Relaxed structures: Fd-3m Si(100) on Pm-3m SrTiO3(100)

1 cell of Si(100) on 1 of SrTiO3(100), with [01-1] along [010]; the film is strained by +1.6% and +1.6% in the plane and −1.4% along its normal. The learned potential PET-MAD placed the film on the substrate, for up to three pairs of terminations. DFT then relaxed up to 6 Å on each side of the interface, with the rest of the substrate held and the rest of the film rigid, and the same atoms of each slab alone.

The interface (H2O15Si17Sr5Ti5), relaxed in r2SCAN+rVV10:
44
Lattice="3.902 0 0 0 3.902 0 0 0 56" pbc="T T F"
O 1.989 0.034 7.053
Ti 1.89 1.905 7.147
O 0.046 1.979 7.059
Sr 3.867 3.886 8.887
O 1.97 1.957 8.988
O 1.979 0.001 10.938
O 0.022 1.952 10.938
Ti 1.908 1.948 10.955
Sr 0 0 12.877
O 1.951 1.951 12.877
O 1.951 0 14.828
O 0 1.951 14.828
Ti 1.951 1.951 14.828
Sr 0 0 16.779
O 1.951 1.951 16.779
O 1.951 0 18.73
O 0 1.951 18.73
Ti 1.951 1.951 18.73
Sr 0 3.898 20.642
O 1.952 1.958 20.698
Ti 1.951 1.93 22.61
O 1.952 0.008 22.652
O 0.001 1.94 22.683
Sr 0.001 3.813 24.458
O 1.952 2.036 24.659
Si 1.952 1.561 26.317
Si 0.002 2.193 27.539
Si 0.002 0.241 28.904
Si 1.953 0.223 30.252
Si 1.953 2.175 31.604
Si 0.002 2.175 32.944
Si 0.002 0.224 34.283
Si 1.953 0.224 35.622
Si 1.953 2.175 36.961
Si 0.002 2.175 38.301
Si 0.002 0.224 39.64
Si 1.953 0.224 40.979
Si 1.953 2.175 42.319
Si 0.002 2.177 43.654
Si 0.03 0.227 44.992
Si 1.984 0.231 46.331
Si 1.669 2.181 47.606
H 0.204 2.185 47.851
H 2.26 2.179 48.967

The strained slab of Fd-3m Si(100) alone (H2Si17), relaxed in r2SCAN+rVV10:
19
Lattice="3.902 0 0 0 3.902 0 0 0 35.84" pbc="T T F"
Si 1.95 2.786 6.605
Si 3.9 2.199 7.813
Si 3.901 0.257 9.179
Si 1.95 0.244 10.534
Si 1.952 2.192 11.899
Si 0.001 2.192 13.238
Si 0.001 0.241 14.577
Si 1.952 0.241 15.916
Si 1.952 2.192 17.256
Si 0.001 2.192 18.595
Si 0.001 0.241 19.934
Si 1.952 0.241 21.274
Si 1.952 2.192 22.613
Si 0.002 2.195 23.948
Si 0.029 0.244 25.287
Si 1.983 0.248 26.626
Si 1.668 2.199 27.9
H 0.203 2.202 28.145
H 2.26 2.197 29.262

The interface (H2O15Si17Sr5Ti5), relaxed in r2SCAN+rVV10:
44
Lattice="3.902 0 0 0 3.902 0 0 0 56" pbc="T T F"
O 1.948 1.948 6.967
Sr 0.004 0.002 7.176
O 3.901 1.949 8.913
Ti 1.952 1.952 8.868
O 1.95 3.9 8.912
Sr 0.002 0.001 10.921
O 1.95 1.949 10.879
O 1.951 0 12.814
O 0 1.951 12.814
Ti 1.951 1.951 12.814
Sr 0 0 14.765
O 1.951 1.951 14.765
O 1.951 0 16.716
O 0 1.951 16.716
Ti 1.951 1.951 16.716
Sr 0 0 18.667
O 1.951 1.951 18.667
O 1.958 0.002 20.629
O 0.009 1.946 20.613
Ti 1.923 1.912 20.616
O 1.981 1.983 22.567
Sr 3.852 3.821 22.556
O 0.039 1.85 24.428
Ti 1.826 1.819 24.5
O 2.046 3.839 24.663
Si 2.097 3.439 26.384
Si 0.144 0.054 27.572
Si 0.122 1.995 28.936
Si 2.073 1.946 30.288
Si 2.075 3.894 31.64
Si 0.124 3.894 32.979
Si 0.124 1.944 34.319
Si 2.075 1.944 35.658
Si 2.075 3.894 36.997
Si 0.124 3.894 38.337
Si 0.124 1.944 39.676
Si 2.075 1.944 41.015
Si 2.075 3.894 42.354
Si 0.125 3.897 43.69
Si 0.152 1.946 45.028
Si 2.106 1.95 46.367
Si 1.791 3.901 47.642
H 0.326 0.002 47.886
H 2.383 3.899 49.003
